Relaxed surfaces of AlNiO2 (R-3m)

Miller indices refer to the conventional cell with roughly a = 2.8 Å, c = 16.7 Å. A slab's termination, or an adsorbate's site, needn't be the most stable one. Unless it was free, the lattice is the bulk crystal's, which may come from another functional.

A (01-12) slab (4 Al, 4 Ni and 8 O atoms), relaxed in RPBE:
16
Lattice="2.8601 0 0 0 5.962 0 0 0 22.163" pbc="T T F"
O 0 0.492 7.001
Al 1.43 5.483 7.596
Ni 0 2.252 7.683
O 0 4.156 7.947
O 1.43 5.762 9.436
Ni 1.43 1.619 9.917
Al 0 4.567 9.876
O 1.43 3.428 10.402
O 0 5.066 11.761
Ni 0 0.913 12.246
Al 1.43 3.927 12.287
O 0 2.731 12.727
O 1.43 4.338 14.216
Ni 1.43 0.279 14.48
Al 0 3.011 14.567
O 1.43 2.039 15.162

A (01-12) slab with O added as an adsorbate (8 Al, 8 Ni and 17 O atoms), relaxed in RPBE with the first 18 atoms held:
33
Lattice="5.7203 0 0 0 5.962 0 0 0 22.163" pbc="T T F"
O 0 0.492 5.751
O 2.86 0.492 5.751
Al 1.43 5.483 6.346
Al 4.29 5.483 6.346
Ni 0 2.252 6.433
Ni 2.86 2.252 6.433
O 0 4.156 6.697
O 2.86 4.156 6.697
O 1.43 5.762 8.186
O 4.29 5.762 8.186
Al 0 4.567 8.626
Al 2.86 4.567 8.626
Ni 1.43 1.619 8.667
Ni 4.29 1.619 8.667
O 1.43 3.428 9.152
O 4.29 3.428 9.152
O 0 5.066 10.511
O 2.86 5.066 10.511
Ni 0 0.936 10.951
Ni 2.86 0.898 11.025
Al 1.432 3.918 11.046
Al 4.288 3.918 11.046
O 0 2.736 11.501
O 2.86 2.71 11.477
O 1.468 4.337 12.932
O 4.252 4.337 12.932
Al 2.86 3.012 13.324
Ni 1.389 0.234 13.441
Ni 4.331 0.234 13.441
Al 0 3.09 13.389
O 1.43 2.065 13.922
O 4.291 2.065 13.922
O 0 5.755 14.484

A (01-12) slab with CO added as an adsorbate (8 Al, 1 C, 8 Ni and 17 O atoms), relaxed in RPBE with the first 18 atoms held:
34
Lattice="5.7203 0 0 0 5.962 0 0 0 22.163" pbc="T T F"
O 0 0.492 5.751
O 2.86 0.492 5.751
Al 1.43 5.483 6.346
Al 4.29 5.483 6.346
Ni 0 2.252 6.433
Ni 2.86 2.252 6.433
O 0 4.156 6.697
O 2.86 4.156 6.697
O 1.43 5.762 8.186
O 4.29 5.762 8.186
Al 0 4.567 8.626
Al 2.86 4.567 8.626
Ni 1.43 1.619 8.667
Ni 4.29 1.619 8.667
O 1.43 3.428 9.152
O 4.29 3.428 9.152
O 0 5.066 10.511
O 2.86 5.066 10.511
Ni 0 0.935 10.915
Ni 2.86 0.921 10.969
Al 1.432 3.924 11.037
Al 4.288 3.924 11.038
O 0 2.729 11.477
O 2.86 2.725 11.491
O 1.433 4.31 12.975
O 4.287 4.31 12.975
Al 0 2.991 13.324
Al 2.86 3.001 13.336
Ni 1.346 0.213 13.481
Ni 4.373 0.213 13.481
O 1.434 2.047 13.948
O 4.286 2.047 13.948
C 5.72 5.857 14.777
O 5.719 5.544 15.911

A (01-12) slab with CO added as an adsorbate (8 Al, 1 C, 8 Ni and 17 O atoms), relaxed in RPBE with the first 18 atoms held:
34
Lattice="5.7203 0 0 0 5.962 0 0 0 22.163" pbc="T T F"
O 0 0.492 5.751
O 2.86 0.492 5.751
Al 1.43 5.483 6.346
Al 4.29 5.483 6.346
Ni 0 2.252 6.433
Ni 2.86 2.252 6.433
O 0 4.156 6.697
O 2.86 4.156 6.697
O 1.43 5.762 8.186
O 4.29 5.762 8.186
Al 0 4.567 8.626
Al 2.86 4.567 8.626
Ni 1.43 1.619 8.667
Ni 4.29 1.619 8.667
O 1.43 3.428 9.152
O 4.29 3.428 9.152
O 0 5.066 10.511
O 2.86 5.066 10.511
Ni 2.864 0.912 10.996
Ni 5.717 0.912 10.996
Al 1.43 3.928 11.031
Al 4.29 3.925 11.032
O 0.003 2.726 11.479
O 2.857 2.726 11.479
O 1.43 4.327 12.943
O 4.29 4.342 12.961
Ni 4.29 0.285 13.219
Al 2.865 3.019 13.314
Al 5.715 3.019 13.314
Ni 1.43 0.205 13.593
O 4.29 2.041 13.905
O 1.43 2.096 13.953
C 1.43 5.86 15.395
O 1.43 5.935 16.547
